Relaxed structures: P63/mmc Mg(0001) on Fm-3m Th(111)

9 cells of Mg(0001) on 7 of Th(111), with [2-1-10] along [2-31]; the film is strained by −0.3% and −0.3% in the plane and +0.3% along its normal. The learned potential PET-MAD placed the film on the substrate, for up to three pairs of terminations. DFT then relaxed up to 6 Å on each side of the interface, with the rest of the substrate held and the rest of the film rigid, and the same atoms of each slab alone.

The interface (Mg45Th28), relaxed in r2SCAN+rVV10:
73
Lattice="-1.7755 9.2257 0 -7.102 -6.1505 0 0 0 35.84" pbc="T T F"
Th -7.102 -6.114 7.017
Th -5.326 -3.039 7.017
Th -7.102 0.036 7.017
Th -3.551 0.036 7.017
Th -5.326 3.111 7.017
Th -1.775 3.111 7.017
Th -3.551 6.187 7.017
Th -7.102 -2.043 9.768
Th -3.551 -2.043 9.768
Th -5.327 1.033 9.768
Th -1.776 1.033 9.768
Th -7.102 4.108 9.768
Th -3.551 4.108 9.768
Th -1.776 7.183 9.768
Th -7.097 -4.089 12.577
Th -5.319 -1.024 12.65
Th -1.793 -1.013 12.609
Th -7.09 2.041 12.576
Th -3.553 2.063 12.583
Th -5.322 5.131 12.596
Th -1.773 5.128 12.564
Th -8.767 3.151 15.441
Th -5.159 -3.065 15.541
Th -7.118 -0.018 15.494
Th -3.467 0.169 15.544
Th -5.247 3.116 15.47
Th -1.703 3.12 15.456
Th -3.44 6.192 15.468
Mg -0.978 1.492 18.402
Mg -3.786 2.51 18.419
Mg -6.954 3.635 18.396
Mg -1.599 4.724 18.413
Mg -2.119 7.646 18.386
Mg -6.124 0.649 18.522
Mg -4.674 5.53 18.459
Mg -5.867 -2.441 18.625
Mg -3.284 -0.705 18.641
Mg -2.123 2.928 21.025
Mg -5.117 3.877 21.035
Mg -2.799 6 21.026
Mg -6.3 -4.275 21.073
Mg -3.964 -2.257 21.129
Mg -6.924 -1.134 21.104
Mg -1.537 -0.159 21.079
Mg -4.484 0.847 21.096
Mg -7.497 1.892 21.051
Mg -5.713 -2.561 23.637
Mg -3.346 -0.511 23.637
Mg -6.305 0.514 23.637
Mg -0.979 1.539 23.637
Mg -3.938 2.564 23.637
Mg -6.897 3.589 23.637
Mg -1.57 4.614 23.637
Mg -4.529 5.639 23.637
Mg -2.162 7.69 23.637
Mg -6.303 -4.271 26.238
Mg -3.936 -2.22 26.238
Mg -6.895 -1.195 26.238
Mg -1.568 -0.17 26.238
Mg -4.527 0.855 26.238
Mg -7.487 1.88 26.238
Mg -2.16 2.905 26.238
Mg -5.119 3.93 26.238
Mg -2.752 5.98 26.238
Mg -5.711 -2.562 28.859
Mg -3.344 -0.512 28.859
Mg -6.303 0.513 28.859
Mg -0.977 1.538 28.859
Mg -3.936 2.564 28.859
Mg -6.895 3.589 28.859
Mg -1.568 4.614 28.859
Mg -4.528 5.639 28.859
Mg -2.16 7.689 28.859

The strained slab of P63/mmc Mg(0001) alone (Mg45), relaxed in r2SCAN+rVV10:
45
Lattice="-1.7755 9.2257 0 -7.102 -6.1505 0 0 0 24" pbc="T T F"
Mg -5.706 -2.56 6.782
Mg -3.337 -0.511 6.779
Mg -6.298 0.514 6.784
Mg -0.973 1.541 6.782
Mg -3.931 2.564 6.781
Mg -6.89 3.59 6.781
Mg -1.563 4.612 6.78
Mg -4.523 5.64 6.784
Mg -2.152 7.691 6.781
Mg -6.3 -4.268 9.403
Mg -3.934 -2.215 9.404
Mg -6.893 -1.195 9.403
Mg -1.564 -0.168 9.403
Mg -4.524 0.857 9.401
Mg -7.481 1.883 9.404
Mg -2.159 2.908 9.404
Mg -5.116 3.935 9.404
Mg -2.748 5.983 9.4
Mg -5.71 -2.563 11.999
Mg -3.343 -0.512 11.999
Mg -6.302 0.513 11.999
Mg -0.976 1.538 11.999
Mg -3.935 2.563 11.999
Mg -6.894 3.588 11.999
Mg -1.567 4.613 11.999
Mg -4.527 5.638 11.999
Mg -2.159 7.688 11.999
Mg -6.3 -4.272 14.6
Mg -3.933 -2.222 14.6
Mg -6.892 -1.196 14.6
Mg -1.565 -0.171 14.6
Mg -4.525 0.854 14.6
Mg -7.484 1.879 14.6
Mg -2.157 2.904 14.6
Mg -5.117 3.929 14.6
Mg -2.749 5.979 14.6
Mg -5.708 -2.563 17.221
Mg -3.341 -0.513 17.221
Mg -6.3 0.512 17.221
Mg -0.974 1.537 17.221
Mg -3.933 2.562 17.221
Mg -6.892 3.587 17.221
Mg -1.565 4.613 17.221
Mg -4.525 5.638 17.221
Mg -2.157 7.688 17.221
